Relaxed structures: F-43m LiAlGe(110) on F-43m LiAlSi(110)

1 cell of LiAlGe(110) on 1 of LiAlSi(110), with [1-10] along [1-10]; the film is strained by −0.7% and −0.7% in the plane and +0.4% along its normal. The learned potential PET-MAD placed the film on the substrate, for up to three pairs of terminations. DFT then relaxed up to 6 Å on each side of the interface, with the rest of the substrate held and the rest of the film rigid, and the same atoms of each slab alone.

The interface (22 Al, 11 Ge, 22 Li and 11 Si atoms), relaxed in r2SCAN+rVV10:
66
Lattice="4.1781 0 0 0 5.9088 0 0 0 60.48" pbc="T T F"
Li 0.003 0.161 7.922
Si 2.091 4.47 8.173
Al 0.001 3.345 8.71
Si 0.004 1.431 10.31
Al 2.093 5.857 10.278
Li 2.09 2.922 10.376
Li 0.001 0.005 12.412
Al 0.002 2.965 12.401
Si 2.091 4.444 12.427
Al 2.089 0 14.488
Si 0 1.477 14.488
Li 2.089 2.954 14.488
Li 0 0 16.577
Al 0 2.954 16.577
Si 2.089 4.432 16.577
Al 2.089 0 18.666
Si 0 1.477 18.666
Li 2.089 2.954 18.666
Li 0 0 20.755
Al 0 2.954 20.755
Si 2.089 4.432 20.755
Al 2.089 0 22.844
Si 0 1.477 22.844
Li 2.089 2.954 22.844
Al 4.178 2.958 24.919
Si 2.088 4.43 24.923
Li 4.177 5.908 24.919
Al 2.088 0.003 27
Si 4.177 1.474 26.997
Li 2.088 2.951 26.997
Li 4.177 0.003 29.081
Al 4.177 2.962 29.068
Si 2.088 4.426 29.078
Ge 4.177 1.466 31.173
Li 2.088 2.949 31.175
Al 2.088 5.89 31.163
Li 4.177 0 33.279
Al 4.178 2.94 33.281
Ge 2.089 4.418 33.28
Ge 0 1.463 35.394
Li 2.089 2.955 35.393
Al 2.089 5.895 35.392
Al 0.001 2.94 37.508
Ge 2.09 4.421 37.51
Li 4.177 5.904 37.508
Ge 0.001 1.467 39.623
Li 2.088 2.949 39.621
Al 2.09 5.894 39.621
Al 0.001 2.94 41.734
Ge 2.09 4.421 41.736
Li 4.177 5.904 41.734
Ge 0.001 1.467 43.849
Li 2.088 2.949 43.847
Al 2.09 5.894 43.848
Al 0.001 2.94 45.961
Ge 2.09 4.421 45.962
Li 4.177 5.904 45.96
Ge 0.001 1.476 48.051
Li 2.089 2.958 48.068
Al 2.09 5.904 48.076
Li 4.176 5.879 50.143
Al 0 2.879 50.242
Ge 2.089 4.377 50.197
Al 2.088 0.381 51.84
Ge 0 1.532 52.406
Li 2.089 3.127 52.618

The slab of F-43m LiAlSi(110) alone (11 Al, 11 Li and 11 Si atoms), relaxed in r2SCAN+rVV10:
33
Lattice="4.1781 0 0 0 5.9088 0 0 0 34.56" pbc="T T F"
Li 0.003 0.161 6.535
Si 2.091 4.47 6.786
Al 0.001 3.345 7.323
Si 0.004 1.431 8.923
Al 2.093 5.857 8.891
Li 2.09 2.922 8.989
Li 0.001 0.005 11.025
Al 0.002 2.965 11.014
Si 2.091 4.444 11.04
Al 2.089 0 13.101
Si 0 1.477 13.101
Li 2.089 2.954 13.101
Li 0 0 15.19
Al 0 2.954 15.19
Si 2.089 4.432 15.19
Al 2.089 0 17.279
Si 0 1.477 17.279
Li 2.089 2.954 17.279
Li 0 0 19.368
Al 0 2.954 19.368
Si 2.089 4.432 19.368
Al 2.089 0 21.457
Si 0 1.477 21.457
Li 2.089 2.954 21.457
Li 4.177 0.01 23.543
Al 4.177 2.966 23.543
Si 2.088 4.439 23.538
Li 2.087 2.912 25.569
Si 4.177 1.424 25.667
Al 2.088 5.863 25.68
Al 4.176 3.32 27.275
Si 2.087 4.469 27.799
Li 4.176 0.153 28.067

The strained slab of F-43m LiAlGe(110) alone (11 Al, 11 Ge and 11 Li atoms), relaxed in r2SCAN+rVV10:
33
Lattice="4.1781 0 0 0 5.9088 0 0 0 35.84" pbc="T T F"
Li 2.093 3.131 7.012
Ge 0.003 1.536 7.226
Al 2.092 0.366 7.79
Al 0.003 2.897 9.415
Ge 2.092 4.378 9.437
Li 0.003 5.878 9.529
Al 2.092 0.002 11.59
Ge 0.003 1.479 11.59
Li 2.092 2.97 11.583
Al 0.003 2.943 13.697
Ge 2.092 4.424 13.699
Li 0.001 5.907 13.697
Ge 0.003 1.47 15.812
Li 2.09 2.953 15.81
Al 2.092 5.897 15.81
Al 0.003 2.943 17.923
Ge 2.092 4.424 17.925
Li 0.001 5.907 17.923
Ge 0.003 1.47 20.038
Li 2.09 2.953 20.036
Al 2.092 5.897 20.036
Al 0.003 2.943 22.149
Li 0.001 5.907 22.149
Ge 2.092 4.424 22.151
Ge 0.004 1.48 24.24
Li 2.091 2.961 24.257
Al 2.092 5.907 24.265
Li 0 5.882 26.332
Al 0.003 2.882 26.43
Ge 2.092 4.38 26.386
Al 2.091 0.384 28.029
Ge 0.003 1.535 28.595
Li 2.091 3.131 28.806
